Relaxed surfaces of Li4Zn3S5 (R3m)

Miller indices refer to the conventional cell with roughly a = 3.9 Å, c = 49.0 Å. A slab's termination, or an adsorbate's site, needn't be the most stable one. Unless it was free, the lattice is the bulk crystal's, which may come from another functional.

A (11-20) slab (24 Li, 30 S and 18 Zn atoms), relaxed in r2SCAN:
72
Lattice="6.7359 0 0 2.2453 16.3535 0 0 0 23.7824" pbc="T T F"
Li 2.231 5.543 6.764
Li 6.774 12.195 6.764
S 6.794 9.766 6.919
S 6.666 0.084 6.978
S 2.237 3.09 6.962
S 4.504 6.086 6.989
S 4.49 12.752 6.987
Li 6.393 7.504 7.277
Li 2.603 14.173 7.319
Zn 4.268 3.893 7.494
Zn 4.771 10.572 7.479
Zn 1.898 0.863 7.596
S 1.138 6.228 8.837
S 7.862 12.857 8.849
Zn 5.644 0.558 8.945
Zn 1.172 3.833 8.896
Li 3.392 7.248 8.858
Zn 7.833 10.441 8.869
Li 5.603 13.882 8.866
Li 5.65 5.546 8.997
S 3.348 9.666 9.032
Li 3.34 12.163 8.984
S 5.629 16.309 9.031
S 5.671 3.06 9.078
S 2.267 3.105 10.878
Li 2.248 5.598 10.855
S 4.509 6.22 10.942
Li 6.751 7.339 10.907
S 6.74 9.735 10.87
Li 6.751 12.198 10.852
S 4.484 12.828 10.934
Li 2.246 13.938 10.914
S 2.266 16.34 10.914
Zn 2.26 0.598 10.965
Zn 4.511 3.822 10.987
Zn 4.485 10.44 10.972
Zn 5.628 0.598 12.818
Zn 1.143 3.822 12.795
S 1.141 6.22 12.841
Zn 7.853 10.44 12.81
S 7.852 12.828 12.849
S 5.635 3.105 12.905
Li 5.616 5.598 12.927
Li 3.383 7.339 12.876
S 3.372 9.735 12.913
Li 3.383 12.198 12.931
Li 5.614 13.938 12.868
S 5.634 16.34 12.868
S 2.303 3.06 14.704
Zn 2.276 0.558 14.838
Li 2.282 5.546 14.785
S 6.716 9.666 14.751
Li 6.708 12.163 14.798
S 2.261 16.309 14.752
Zn 4.54 3.833 14.887
S 4.506 6.228 14.945
Li 6.759 7.248 14.924
Zn 4.465 10.441 14.914
S 4.494 12.857 14.933
Li 2.235 13.882 14.916
Zn 5.266 0.863 16.186
Zn 0.9 3.893 16.288
Zn 8.139 10.572 16.303
Li 3.025 7.504 16.505
Li 5.971 14.173 16.464
S 3.298 0.084 16.804
S 5.605 3.09 16.821
S 1.136 6.086 16.794
S 7.858 12.752 16.795
S 3.426 9.766 16.864
Li 5.599 5.543 17.019
Li 3.406 12.195 17.018

A (0001) slab (4 Li, 5 S and 3 Zn atoms), relaxed in r2SCAN with the first 4 atoms held:
12
Lattice="3.889 0 0 -1.9445 3.368 0 0 0 27.9311" pbc="T T F"
Li 1.944 1.123 11.261
S 1.944 1.123 13.662
Zn 0 2.245 14.391
Li 1.944 1.123 16.124
S 0 0 7.252
Zn 0 2.245 7.791
Li 0 0 9.632
S 0 2.245 10.463
S 0 2.245 16.973
Li 0 0 17.81
Zn 0 2.245 19.779
S 0 0 20.214

A (11-23) slab (24 Li, 30 S and 18 Zn atoms), relaxed in r2SCAN with the first 28 atoms held:
72
Lattice="6.7359 0 0 -1.1227 16.4687 0 0 0 25.3522" pbc="T T F"
S 5.613 15.57 10.528
Zn 1.123 16.167 10.599
S 2.245 2.163 10.892
Zn 4.491 2.874 10.976
Li 2.245 4.617 11.184
S 4.491 5.261 11.26
Li 0 6.364 11.391
S 0 8.749 11.675
Zn 4.491 9.473 11.761
Li 0 11.194 11.966
S 4.491 11.851 12.044
Li 2.245 12.953 12.175
S 2.245 15.341 12.459
Zn 4.491 15.937 12.53
S 5.613 1.934 12.823
Zn 1.123 2.645 12.907
Li 5.613 4.388 13.114
S 1.123 5.031 13.191
Li 3.368 6.135 13.322
S 3.368 8.519 13.606
Zn 1.123 9.243 13.692
Li 3.368 10.964 13.896
S 1.123 11.621 13.975
Li 5.613 12.723 14.106
S 5.613 15.111 14.39
Zn 1.123 15.708 14.46
S 2.245 1.704 14.754
Zn 4.491 2.415 14.838
S 2.141 2.755 6.883
Li 2.192 5.121 7.047
S 4.501 5.669 7.375
Zn 4.139 3.423 7.525
S 0.071 9.273 7.741
Li -0.327 6.974 7.844
Li 0.047 11.693 7.864
S 4.494 12.228 8.14
Zn 4.776 10.002 8.352
Li 2.592 13.558 8.64
S 2.125 15.818 8.585
Zn 1.234 3.108 8.9
S 5.643 2.379 8.979
Zn 5.202 0.089 9.21
Li 5.65 4.838 9.237
S 1.12 5.536 9.286
Li 3.356 6.519 9.332
S 3.346 8.924 9.791
Zn 1.087 9.695 9.762
Li 3.333 11.398 10.03
S 1.118 12.097 10.044
Li 5.613 13.149 10.117
Li 2.248 4.174 15.048
S 4.471 4.809 15.223
Li -0.021 5.829 15.308
S -0.046 8.259 15.509
Zn 4.417 8.977 15.681
Li -0.059 10.728 15.801
S 4.463 11.379 16.013
Li 2.245 12.353 16.054
S 2.398 14.797 16.187
Zn 0.807 2.42 16.374
Zn 4.621 15.678 16.426
S 5.514 1.536 16.744
Li 2.986 5.938 16.9
S 1.077 4.527 17.1
Zn 1.355 8.993 17.149
Li 5.524 3.949 17.227
Zn 0.741 14.87 17.53
S 3.384 8.127 17.579
Li 5.811 12.422 17.743
S 1.086 11.137 17.863
Li 3.357 10.488 17.984
S 5.537 14.729 18.347

A (11-26) slab (24 Li, 30 S and 18 Zn atoms), relaxed in r2SCAN with the first 29 atoms held:
72
Lattice="6.7359 0 0 2.2453 16.8096 0 0 0 26.7278" pbc="T T F"
S 7.859 10.261 11.179
Li 2.245 2.724 11.385
Li 5.613 11.34 11.435
S 4.491 3.355 11.535
Li 6.736 4.436 11.792
S 5.613 13.68 11.992
Zn 7.859 14.265 12.131
S 6.736 6.772 12.348
Zn 4.491 7.481 12.516
S 7.859 16.68 12.705
Zn 1.123 0.567 12.871
Li 6.736 9.167 12.917
S 4.491 9.811 13.071
Li 5.613 2.274 13.277
Li 2.245 10.89 13.327
S 1.123 2.905 13.427
Li 3.368 3.986 13.684
S 2.245 13.23 13.884
Zn 4.491 13.815 14.023
S 3.368 6.322 14.24
Zn 1.123 7.031 14.408
S 4.491 16.23 14.597
Zn 4.491 0.117 14.763
Li 3.368 8.718 14.809
S 7.859 9.361 14.962
Li 2.245 1.825 15.169
Li 5.613 10.441 15.219
S 4.491 2.455 15.319
Li 6.736 3.536 15.576
S 2.175 1.329 6.943
Li 2.213 3.667 7.331
Zn 4.17 1.957 7.663
S 4.488 4.24 7.718
Li 6.407 5.441 8.334
S 6.817 7.762 8.513
S 5.62 0.728 8.932
Zn 1.079 1.512 8.88
Li 6.788 10.148 8.943
Zn 4.791 8.408 9.211
S 4.515 10.646 9.303
Li 5.652 3.134 9.451
S 1.12 3.881 9.62
Li 3.362 4.805 9.748
Li 2.601 11.879 9.91
S 2.151 14.126 10.121
S 3.355 7.162 10.511
Zn 1.101 7.917 10.555
S 2.244 0.353 10.826
Zn 4.095 14.88 10.784
Zn 4.539 1.022 10.907
Li 3.331 9.578 11.025
S 5.673 12.796 15.793
Zn 7.873 13.655 15.804
S 6.676 5.884 16.126
Zn 4.403 6.548 16.337
Zn 3.065 16.761 16.289
S 7.763 15.853 16.598
Li 6.676 8.285 16.677
S 4.465 8.948 16.994
Li 3.01 3.402 17.137
Li 2.216 9.872 17.083
Li 5.537 1.428 17.229
S 1.09 1.978 17.24
S 2.339 12.338 17.465
Zn 4.607 12.433 17.729
Zn 1.356 6.397 17.821
S 3.385 5.494 18.136
Li 3.362 7.78 18.803
S 7.846 8.454 18.785
Li 5.828 9.627 18.888
Zn 7.475 12.169 18.864
S 5.54 11.893 19.707
